Relaxed structures from a DFT study of these cases:
- a 2-atom Ni cluster on Si(100)-(2×1), with one H on each dimer atom
- a single Ni adatom on Si(100)-(2×1), with one H on each dimer atom
- a 3-atom Ni cluster on Si(100)-(2×1), with one H on each dimer atom

They can include metastable forms and reference structures, such as a clean host or a free molecule. Learned potentials proposed many of the starting structures, and made any amorphous part.

A slab (H24Ni3Si56), relaxed in rev-vdW-DF2 with the first 32 atoms held:
83
Lattice="10.8715 0 0 0 10.8715 0 0 0 28.8" pbc="T T F"
H 0.804 0.807 2.006
H 6.238 0.805 2
H 1.911 1.913 2.006
H 7.349 1.916 2
H 3.522 3.525 2.006
H 8.956 3.523 2
H 4.629 4.631 2.006
H 10.066 4.633 2
H 0.802 6.241 2
H 6.24 6.243 2.006
H 7.347 7.349 2.006
H 1.913 7.351 2
H 3.52 8.959 2
H 8.958 8.961 2.006
H 4.631 10.069 2
H 10.064 10.067 2.006
Si -0.001 0.001 2.928
Si 5.434 0.001 2.928
Si 2.716 2.719 2.928
Si 8.152 2.719 2.928
Si -0.001 5.437 2.928
Si 5.434 5.437 2.928
Si 2.716 8.155 2.928
Si 8.152 8.155 2.928
Si 4.076 1.36 4.287
Si 9.511 1.36 4.287
Si 1.358 4.078 4.287
Si 6.793 4.078 4.287
Si 4.076 6.796 4.287
Si 9.511 6.796 4.287
Si 1.358 9.514 4.287
Si 6.793 9.514 4.287
Si 5.466 2.684 5.618
Si 2.695 5.45 5.628
Si 0.025 8.118 5.636
Si 8.147 0.019 5.659
Si 10.845 2.739 5.672
Si 8.173 5.424 5.68
Si 5.413 8.179 5.664
Si 2.732 10.863 5.68
Si 4.154 4.131 6.874
Si 9.555 9.515 6.932
Si 1.375 1.395 6.984
Si 6.812 6.831 6.97
Si 6.766 1.353 7.069
Si 9.533 4.09 7.135
Si 1.335 6.745 7.063
Si 4.067 9.515 7.117
Si 2.748 2.901 8.2
Si 5.443 5.465 8.277
Si 8.151 8.236 8.278
Si 0.078 10.782 8.304
Si 2.743 8.032 8.446
Si 5.394 0.044 8.524
Si 8.002 2.791 8.475
Si 10.854 5.512 8.577
Si 9.378 1.215 9.533
Ni 1.359 1.701 9.512
Ni 10.105 3.356 9.455
Si 3.898 1.481 9.751
Si 1.44 4.048 9.82
Si 6.632 4.163 9.816
Si 4.15 6.7 9.786
Si 9.395 6.952 9.788
Si 1.358 9.317 9.834
Si 6.874 9.508 9.792
Ni 10.826 0.05 10.714
Si 2.333 0.196 10.998
Si 4.838 3.227 11.045
Si 7.618 5.965 10.999
Si 5.924 7.693 10.985
H 9.74 3.213 11.08
Si 3.186 4.968 11.07
Si 8.588 10.46 11.145
Si 10.326 8.638 11.166
Si 0.289 2.442 11.48
H 5.261 2.805 12.424
H 8.014 5.6 12.401
H 5.519 8.074 12.382
H 8.066 0.02 12.484
H 2.695 0.172 12.452
H 2.833 5.412 12.461
H 10.663 8.145 12.541
